Relaxed structures from a DFT study of (benzene)(1,3-cyclohexadiene)ruthenium adsorbed on β-Si3N4(0001) with 6.0 F and 6.0 NH per nm²

They can include metastable forms and reference structures, such as a clean host or a free molecule. Learned potentials proposed many of the starting structures, and made any amorphous part.

A slab (C12F9H41N60RuSi45), relaxed in r2SCAN+rVV10 with the first 60 atoms held:
168
Lattice="13.1581 0 0 -6.5791 11.3953 0 0 0 29" pbc="T T F"
H 10.907 0.976 5
H 6.859 1.361 5
H 1.971 1.461 5
H 4.328 4.775 5
H 0.28 5.159 5
H 8.55 5.26 5
H -2.251 8.573 5
H 6.859 8.957 5
H 1.971 9.058 5
H 4.546 1.866 5.36
H -0.657 2.727 5.36
H 9.268 3.005 5.359
H -2.033 5.664 5.36
H 5.922 6.525 5.36
H 2.689 6.803 5.359
H 4.546 9.463 5.36
H -0.657 10.323 5.36
H -3.89 10.602 5.359
N 8.772 0 6.197
Si 10.487 0.212 6.197
Si 7.731 1.379 6.197
Si 1.52 2.207 6.197
N -0.203 2.392 6.197
N 4.609 2.426 6.197
N 8.752 2.779 6.197
N 2.193 3.798 6.197
Si 3.908 4.011 6.197
Si 1.152 5.177 6.197
Si 8.099 6.006 6.197
N -1.97 6.225 6.197
N 6.376 6.191 6.197
N 2.173 6.577 6.197
N -4.386 7.597 6.197
Si -2.672 7.809 6.197
Si 7.731 8.975 6.197
Si 1.52 9.804 6.197
N -0.203 9.989 6.197
N 4.609 10.023 6.197
N -4.406 10.375 6.197
N 4.386 0 7.649
N 10.985 1.02 7.649
N 1.97 1.372 7.649
N 6.782 1.406 7.649
Si 5.059 1.591 7.649
Si -1.152 2.42 7.649
Si 9.251 3.586 7.649
N -2.193 3.799 7.649
N 4.406 4.818 7.649
N 0.203 5.205 7.649
N 8.549 5.171 7.649
Si -1.52 5.389 7.649
Si 5.427 6.218 7.649
Si 2.672 7.384 7.649
N 4.386 7.597 7.649
N -2.173 8.617 7.649
N 1.97 8.969 7.649
N 6.782 9.003 7.649
Si 5.059 9.188 7.649
Si -1.152 10.017 7.649
Si -3.908 11.183 7.649
N 8.772 0 9.104
Si 10.488 0.201 9.092
Si 7.738 1.385 9.091
Si 1.51 2.209 9.092
N -0.217 2.385 9.103
N 4.622 2.416 9.107
N 8.755 2.793 9.101
N 2.193 3.797 9.103
Si 3.909 4 9.091
Si 1.161 5.184 9.091
Si 8.089 6.01 9.092
N -1.959 6.215 9.103
N 6.36 6.185 9.104
N 2.177 6.593 9.105
N -4.386 7.598 9.104
Si -2.67 7.8 9.093
Si 7.739 8.984 9.093
Si 1.509 9.807 9.094
N -0.22 9.984 9.107
N 4.622 10.012 9.105
N -4.403 10.392 9.106
N 10.95 1.026 10.536
N 1.994 1.398 10.537
N 6.794 1.374 10.535
N 4.367 4.83 10.533
N 0.214 5.17 10.534
N 8.571 5.195 10.535
N -2.209 8.623 10.539
N 1.997 8.998 10.537
N 6.795 8.971 10.538
Si 5.077 1.59 10.576
Si -1.163 2.404 10.567
Si 9.248 3.603 10.563
Si -1.502 5.383 10.565
Si 5.416 6.205 10.57
Si 2.665 7.403 10.571
Si 5.078 9.187 10.572
Si -1.162 10.001 10.577
Si -3.914 11.197 10.575
N 4.386 0.001 10.676
N -2.191 3.796 10.662
N 4.387 7.598 10.675
N -0.144 2.355 11.943
N 8.702 2.743 11.937
N 6.436 6.146 11.946
N -1.973 6.285 11.939
N 2.106 6.546 11.945
N 4.614 10.097 11.947
Si 10.464 0.228 11.981
Si 7.736 1.355 11.972
Si 1.542 2.22 11.979
N 4.616 2.507 11.952
Si 3.881 4.031 11.976
Si 1.145 5.152 11.98
Si 8.123 6.013 11.981
Si -2.694 7.815 11.98
Si 7.73 8.947 11.984
Si 1.541 9.813 11.984
N -0.144 9.945 11.951
N -4.463 10.337 11.952
N 2.19 3.801 12.132
N 8.771 7.591 12.132
N 2.193 11.394 12.135
H 4.649 1.999 12.83
H -0.611 2.592 12.809
H 9.148 3.023 12.802
H -1.934 5.768 12.809
H 5.975 6.416 12.807
H 2.536 6.838 12.814
H 4.641 9.573 12.813
H -0.611 10.133 12.834
H -3.983 10.581 12.812
F 6.788 1.374 13.249
F 10.922 1.072 13.256
F 2.034 1.408 13.256
F 4.333 4.882 13.25
F 0.19 5.129 13.257
F 8.616 5.189 13.256
F -2.223 8.627 13.261
F 6.766 8.917 13.254
F 2.045 8.996 13.258
H 4.432 0.13 13.672
H 5.865 3.413 14.607
C -2.08 11.162 14.695
H 0.064 10.939 14.787
H 2.402 0.142 15.248
C -0.86 10.753 15.331
H 3.552 3.703 15.532
C 5.632 3.085 15.612
H -0.849 8.619 15.59
C -3.213 11.156 15.561
H 7.582 2.213 15.934
C 4.324 3.238 16.133
C -0.844 9.523 16.214
Ru 4.86 1.08 16.311
C 6.613 2.415 16.373
H 0.092 9.504 16.777
C -2.904 10.763 16.902
H -2.653 8.633 17.05
C -2.047 9.541 17.165
C 4.035 2.803 17.452
H -3.685 10.939 17.639
C 6.334 1.973 17.7
H 3.034 2.905 17.849
C 5.043 2.182 18.231
H -1.713 9.557 18.206
H 7.091 1.464 18.279
H 4.802 1.804 19.217

A slab (C12F9H41N60RuSi45), relaxed in r2SCAN+rVV10 with the first 60 atoms held:
168
Lattice="13.1581 0 0 -6.5791 11.3953 0 0 0 29" pbc="T T F"
H 10.907 0.976 5
H 6.859 1.361 5
H 1.971 1.461 5
H 4.328 4.775 5
H 0.28 5.159 5
H 8.55 5.26 5
H -2.251 8.573 5
H 6.859 8.957 5
H 1.971 9.058 5
H 4.546 1.866 5.36
H -0.657 2.727 5.36
H 9.268 3.005 5.359
H -2.033 5.664 5.36
H 5.922 6.525 5.36
H 2.689 6.803 5.359
H 4.546 9.463 5.36
H -0.657 10.323 5.36
H -3.89 10.602 5.359
N 8.772 0 6.197
Si 10.487 0.212 6.197
Si 7.731 1.379 6.197
Si 1.52 2.207 6.197
N -0.203 2.392 6.197
N 4.609 2.426 6.197
N 8.752 2.779 6.197
N 2.193 3.798 6.197
Si 3.908 4.011 6.197
Si 1.152 5.177 6.197
Si 8.099 6.006 6.197
N -1.97 6.225 6.197
N 6.376 6.191 6.197
N 2.173 6.577 6.197
N -4.386 7.597 6.197
Si -2.672 7.809 6.197
Si 7.731 8.975 6.197
Si 1.52 9.804 6.197
N -0.203 9.989 6.197
N 4.609 10.023 6.197
N -4.406 10.375 6.197
N 4.386 0 7.649
N 10.985 1.02 7.649
N 1.97 1.372 7.649
N 6.782 1.406 7.649
Si 5.059 1.591 7.649
Si -1.152 2.42 7.649
Si 9.251 3.586 7.649
N -2.193 3.799 7.649
N 4.406 4.818 7.649
N 0.203 5.205 7.649
N 8.549 5.171 7.649
Si -1.52 5.389 7.649
Si 5.427 6.218 7.649
Si 2.672 7.384 7.649
N 4.386 7.597 7.649
N -2.173 8.617 7.649
N 1.97 8.969 7.649
N 6.782 9.003 7.649
Si 5.059 9.188 7.649
Si -1.152 10.017 7.649
Si -3.908 11.183 7.649
N 8.772 0 9.104
Si 10.488 0.202 9.092
Si 7.738 1.385 9.093
Si 1.511 2.21 9.092
N -0.217 2.387 9.101
N 4.622 2.414 9.107
N 8.756 2.793 9.102
N 2.194 3.798 9.104
Si 3.91 3.999 9.094
Si 1.161 5.184 9.092
Si 8.088 6.011 9.092
N -1.956 6.217 9.103
N 6.359 6.185 9.105
N 2.177 6.593 9.104
N -4.386 7.598 9.104
Si -2.669 7.8 9.092
Si 7.739 8.983 9.091
Si 1.508 9.807 9.093
N -0.22 9.983 9.105
N 4.621 10.012 9.104
N -4.403 10.392 9.106
N 10.953 1.027 10.535
N 1.992 1.397 10.537
N 6.796 1.375 10.54
N 4.367 4.826 10.539
N 0.217 5.171 10.536
N 8.574 5.198 10.534
N -2.207 8.625 10.537
N 1.991 8.995 10.538
N 6.791 8.966 10.533
Si 5.079 1.59 10.578
Si -1.165 2.409 10.564
Si 9.249 3.606 10.563
Si -1.499 5.388 10.566
Si 5.414 6.202 10.571
Si 2.663 7.4 10.572
Si 5.075 9.184 10.57
Si -1.161 10.004 10.575
Si -3.915 11.198 10.576
N 4.386 0 10.675
N -2.191 3.802 10.66
N 4.385 7.596 10.674
N -0.149 2.367 11.938
N 8.707 2.747 11.938
N 6.436 6.147 11.946
N -1.969 6.293 11.942
N 2.108 6.541 11.947
N -0.141 9.96 11.95
N 4.616 10.096 11.945
Si 10.469 0.23 11.981
Si 7.741 1.36 11.979
Si 1.536 2.22 11.977
N 4.616 2.497 11.953
Si 3.888 4.023 11.986
Si 1.149 5.147 11.982
Si 8.123 6.013 11.98
Si -2.694 7.822 11.978
Si 7.726 8.944 11.975
Si 1.545 9.819 11.983
N -4.475 10.339 11.951
N 8.777 0.002 12.132
N 2.194 3.795 12.138
N 8.77 7.593 12.134
H 4.68 1.995 12.835
H -0.615 2.607 12.803
H 9.133 3.041 12.807
H -1.937 5.772 12.809
H 5.968 6.372 12.815
H 2.55 6.825 12.813
H 4.615 9.563 12.807
H -0.587 10.272 12.807
H -4.045 10.616 12.827
F 10.935 1.067 13.257
F 1.987 1.385 13.255
F 6.808 1.374 13.264
F 4.344 4.868 13.259
F 0.189 5.125 13.256
F 8.621 5.197 13.257
F -2.237 8.649 13.258
F 6.765 8.916 13.251
F 2.052 8.998 13.253
H -2.29 11.349 13.629
C 4.625 0.179 14.638
H -5.754 10.888 14.83
H 3.563 2.037 14.882
H -0.991 9.634 15.044
H -4.645 8.669 15.219
C 4.289 1.378 15.352
C -1.219 10.628 15.412
H 6.023 2.636 15.538
C -5.258 10.682 15.77
C -4.619 9.434 15.986
C 5.339 2.078 16.191
Ru -3.102 11.018 16.318
H 1.01 1.28 16.541
C 1.418 0.299 16.748
H 7.181 1.108 16.843
H 4.847 2.819 16.826
C -0.98 11.052 16.758
C 6.102 1.057 17.042
C -3.98 9.173 17.225
H -3.49 8.223 17.394
H -0.607 10.286 17.435
C 2.087 0.063 17.981
H 5.976 1.273 18.105
C -3.91 10.187 18.207
H 2.161 0.844 18.725
H -3.358 10.007 19.121

A slab (C12F9H41N60RuSi45), relaxed in r2SCAN+rVV10 with the first 60 atoms held:
168
Lattice="13.1581 0 0 -6.5791 11.3953 0 0 0 29" pbc="T T F"
H 10.907 0.976 5
H 6.859 1.361 5
H 1.971 1.461 5
H 4.328 4.775 5
H 0.28 5.159 5
H 8.55 5.26 5
H -2.251 8.573 5
H 6.859 8.957 5
H 1.971 9.058 5
H 4.546 1.866 5.36
H -0.657 2.727 5.36
H 9.268 3.005 5.359
H -2.033 5.664 5.36
H 5.922 6.525 5.36
H 2.689 6.803 5.359
H 4.546 9.463 5.36
H -0.657 10.323 5.36
H -3.89 10.602 5.359
N 8.772 0 6.197
Si 10.487 0.212 6.197
Si 7.731 1.379 6.197
Si 1.52 2.207 6.197
N -0.203 2.392 6.197
N 4.609 2.426 6.197
N 8.752 2.779 6.197
N 2.193 3.798 6.197
Si 3.908 4.011 6.197
Si 1.152 5.177 6.197
Si 8.099 6.006 6.197
N -1.97 6.225 6.197
N 6.376 6.191 6.197
N 2.173 6.577 6.197
N -4.386 7.597 6.197
Si -2.672 7.809 6.197
Si 7.731 8.975 6.197
Si 1.52 9.804 6.197
N -0.203 9.989 6.197
N 4.609 10.023 6.197
N -4.406 10.375 6.197
N 4.386 0 7.649
N 10.985 1.02 7.649
N 1.97 1.372 7.649
N 6.782 1.406 7.649
Si 5.059 1.591 7.649
Si -1.152 2.42 7.649
Si 9.251 3.586 7.649
N -2.193 3.799 7.649
N 4.406 4.818 7.649
N 0.203 5.205 7.649
N 8.549 5.171 7.649
Si -1.52 5.389 7.649
Si 5.427 6.218 7.649
Si 2.672 7.384 7.649
N 4.386 7.597 7.649
N -2.173 8.617 7.649
N 1.97 8.969 7.649
N 6.782 9.003 7.649
Si 5.059 9.188 7.649
Si -1.152 10.017 7.649
Si -3.908 11.183 7.649
N 8.771 0 9.104
Si 10.488 0.201 9.092
Si 7.737 1.386 9.092
Si 1.51 2.211 9.093
N -0.218 2.388 9.102
N 4.622 2.415 9.105
N 8.752 2.795 9.103
N 2.193 3.798 9.104
Si 3.91 4 9.094
Si 1.16 5.184 9.092
Si 8.088 6.011 9.092
N -1.959 6.216 9.101
N 6.36 6.185 9.104
N 2.177 6.592 9.104
N -4.386 7.598 9.104
Si -2.67 7.8 9.092
Si 7.739 8.984 9.094
Si 1.509 9.808 9.091
N -0.219 9.984 9.107
N 4.622 10.012 9.105
N -4.402 10.393 9.107
N 10.949 1.028 10.534
N 1.991 1.4 10.54
N 6.793 1.373 10.537
N 4.373 4.824 10.538
N 0.213 5.174 10.535
N 8.571 5.199 10.536
N -2.206 8.623 10.537
N 1.998 8.996 10.533
N 6.795 8.966 10.539
Si 5.075 1.59 10.575
Si -1.168 2.409 10.564
Si 9.241 3.605 10.566
Si -1.503 5.384 10.564
Si 5.418 6.203 10.572
Si 2.667 7.4 10.569
Si 5.079 9.185 10.571
Si -1.162 10.003 10.576
Si -3.916 11.2 10.578
N 4.386 0 10.675
N 10.961 3.799 10.66
N 4.387 7.596 10.674
N -0.153 2.369 11.938
N 8.692 2.745 11.942
N 6.439 6.152 11.947
N -1.975 6.286 11.938
N 2.107 6.546 11.945
N 4.616 10.097 11.946
Si 10.469 0.23 11.98
Si 7.732 1.353 11.978
Si 1.531 2.226 11.979
N 4.603 2.496 11.95
Si 3.882 4.026 11.983
Si 1.145 5.153 11.981
Si 8.126 6.019 11.982
Si -2.691 7.818 11.977
Si 7.73 8.953 11.986
Si 1.55 9.816 11.975
N -0.137 9.947 11.951
N -4.471 10.346 11.953
N 8.776 0 12.133
N 2.189 3.802 12.132
N -4.384 7.599 12.138
H 4.559 1.954 12.808
H -0.621 2.591 12.808
H 9.128 3.033 12.808
H -1.951 5.761 12.803
H 5.972 6.393 12.813
H 2.568 6.812 12.807
H 4.655 9.579 12.814
H -0.592 10.18 12.828
H -4.069 10.653 12.835
F 2.055 8.997 13.25
F 10.926 1.069 13.257
F 6.786 1.335 13.257
F 1.987 1.41 13.263
F 4.34 4.875 13.253
F 0.187 5.138 13.256
F 8.626 5.198 13.256
F -2.195 8.626 13.255
F 6.77 8.925 13.259
H -2.098 11.341 13.632
C 4.122 0.119 14.643
H 0.029 8.552 14.803
H -3.556 9.676 14.874
H 5.342 1.906 15.061
H 1.41 10.601 15.242
C 4.589 1.217 15.425
C -3.337 10.629 15.351
H 1.296 0.128 15.547
C -0.047 9.069 15.751
C 0.722 10.236 15.995
C -4.46 11.194 16.196
Ru -1.408 10.772 16.316
H -1.639 7.806 16.482
C -0.988 8.64 16.711
C 4.104 1.206 16.772
H -4.864 10.397 16.825
H 2.063 1.874 16.867
C 2.637 0.957 17.056
C 0.621 10.9 17.245
H 7.783 0.396 17.434
H 4.591 1.9 17.455
C -1.123 9.316 17.956
H 2.513 0.731 18.119
C -0.305 10.444 18.211
H -1.847 8.984 18.687
H -0.43 10.997 19.133

A slab (C12F9H41N60RuSi45), relaxed in r2SCAN+rVV10 with the first 60 atoms held:
168
Lattice="13.1581 0 0 -6.5791 11.3953 0 0 0 29" pbc="T T F"
H 10.907 0.976 5
H 6.859 1.361 5
H 1.971 1.461 5
H 4.328 4.775 5
H 0.28 5.159 5
H 8.55 5.26 5
H -2.251 8.573 5
H 6.859 8.957 5
H 1.971 9.058 5
H 4.546 1.866 5.36
H -0.657 2.727 5.36
H 9.268 3.005 5.359
H -2.033 5.664 5.36
H 5.922 6.525 5.36
H 2.689 6.803 5.359
H 4.546 9.463 5.36
H -0.657 10.323 5.36
H -3.89 10.602 5.359
N 8.772 0 6.197
Si 10.487 0.212 6.197
Si 7.731 1.379 6.197
Si 1.52 2.207 6.197
N -0.203 2.392 6.197
N 4.609 2.426 6.197
N 8.752 2.779 6.197
N 2.193 3.798 6.197
Si 3.908 4.011 6.197
Si 1.152 5.177 6.197
Si 8.099 6.006 6.197
N -1.97 6.225 6.197
N 6.376 6.191 6.197
N 2.173 6.577 6.197
N -4.386 7.597 6.197
Si -2.672 7.809 6.197
Si 7.731 8.975 6.197
Si 1.52 9.804 6.197
N -0.203 9.989 6.197
N 4.609 10.023 6.197
N -4.406 10.375 6.197
N 4.386 0 7.649
N 10.985 1.02 7.649
N 1.97 1.372 7.649
N 6.782 1.406 7.649
Si 5.059 1.591 7.649
Si -1.152 2.42 7.649
Si 9.251 3.586 7.649
N -2.193 3.799 7.649
N 4.406 4.818 7.649
N 0.203 5.205 7.649
N 8.549 5.171 7.649
Si -1.52 5.389 7.649
Si 5.427 6.218 7.649
Si 2.672 7.384 7.649
N 4.386 7.597 7.649
N -2.173 8.617 7.649
N 1.97 8.969 7.649
N 6.782 9.003 7.649
Si 5.059 9.188 7.649
Si -1.152 10.017 7.649
Si -3.908 11.183 7.649
N 8.771 -0.001 9.104
Si 10.488 0.202 9.092
Si 7.738 1.385 9.093
Si 1.51 2.21 9.092
N -0.217 2.386 9.102
N 4.622 2.415 9.107
N 8.756 2.793 9.102
N 2.193 3.798 9.104
Si 3.91 4 9.093
Si 1.161 5.184 9.092
Si 8.088 6.011 9.091
N -1.956 6.217 9.103
N 6.359 6.185 9.105
N 2.176 6.593 9.105
N -4.386 7.598 9.104
Si -2.669 7.8 9.092
Si 7.739 8.983 9.091
Si 1.508 9.807 9.094
N -0.22 9.983 9.106
N 4.62 10.012 9.104
N -4.403 10.392 9.106
N 10.952 1.027 10.535
N 1.992 1.398 10.538
N 6.796 1.373 10.539
N 4.365 4.828 10.537
N 0.216 5.171 10.536
N 8.574 5.198 10.534
N -2.209 8.625 10.537
N 1.991 8.995 10.54
N 6.791 8.965 10.533
Si 5.079 1.59 10.576
Si -1.165 2.408 10.564
Si 9.249 3.605 10.563
Si -1.499 5.388 10.566
Si 5.413 6.203 10.571
Si 2.662 7.401 10.572
Si 5.074 9.185 10.569
Si -1.161 10.004 10.576
Si -3.915 11.198 10.576
N 4.385 0 10.674
N -2.191 3.801 10.66
N 4.384 7.597 10.674
N -0.148 2.365 11.939
N 4.618 2.501 11.95
N 8.707 2.747 11.937
N 6.435 6.147 11.945
N -1.97 6.293 11.941
N 2.107 6.542 11.947
N 4.614 10.096 11.945
Si 10.467 0.23 11.981
Si 7.74 1.36 11.979
Si 1.537 2.219 11.978
Si 3.887 4.025 11.984
Si 1.149 5.147 11.982
Si 8.121 6.012 11.979
Si -2.696 7.821 11.976
Si 7.725 8.944 11.975
Si 1.542 9.818 11.985
N -0.143 9.958 11.953
N -4.476 10.339 11.95
N 8.775 0.002 12.134
N 2.193 3.795 12.138
N 8.768 7.593 12.133
H 4.708 2.004 12.831
H -0.615 2.603 12.805
H 9.13 3.042 12.808
H -1.938 5.772 12.808
H 5.967 6.372 12.814
H 2.547 6.827 12.814
H 4.612 9.562 12.806
H -0.592 10.242 12.82
H -4.054 10.622 12.829
F 10.933 1.067 13.257
F 1.994 1.388 13.256
F 6.807 1.379 13.264
F 4.343 4.869 13.258
F 0.188 5.125 13.255
F 8.62 5.198 13.257
F -2.241 8.646 13.257
F 6.765 8.918 13.251
F 2.049 8.999 13.256
H -2.315 11.375 13.628
C 4.625 0.175 14.635
H 3.568 2.086 14.936
H -1.033 9.655 14.985
H -5.782 10.75 14.995
H -4.441 8.63 15.058
C 4.254 1.354 15.348
C -1.17 10.648 15.405
H 0.849 11.37 15.58
C -4.45 9.296 15.911
C -5.195 10.503 15.871
C -0.008 11.156 16.235
Ru -3.088 11.026 16.326
C 4.721 1.377 16.7
H 6.814 1.857 16.785
H 0.316 10.363 16.913
H 0.81 0.891 16.972
C 6.156 1.01 17.019
H -3.02 8.12 17.028
C -3.647 9.002 17.037
C -5.203 11.364 16.997
H 4.295 2.153 17.334
H 6.249 0.837 18.094
C -3.605 9.881 18.148
C -4.389 11.066 18.112
H 2.248 0.374 18.933
H -2.978 9.661 19
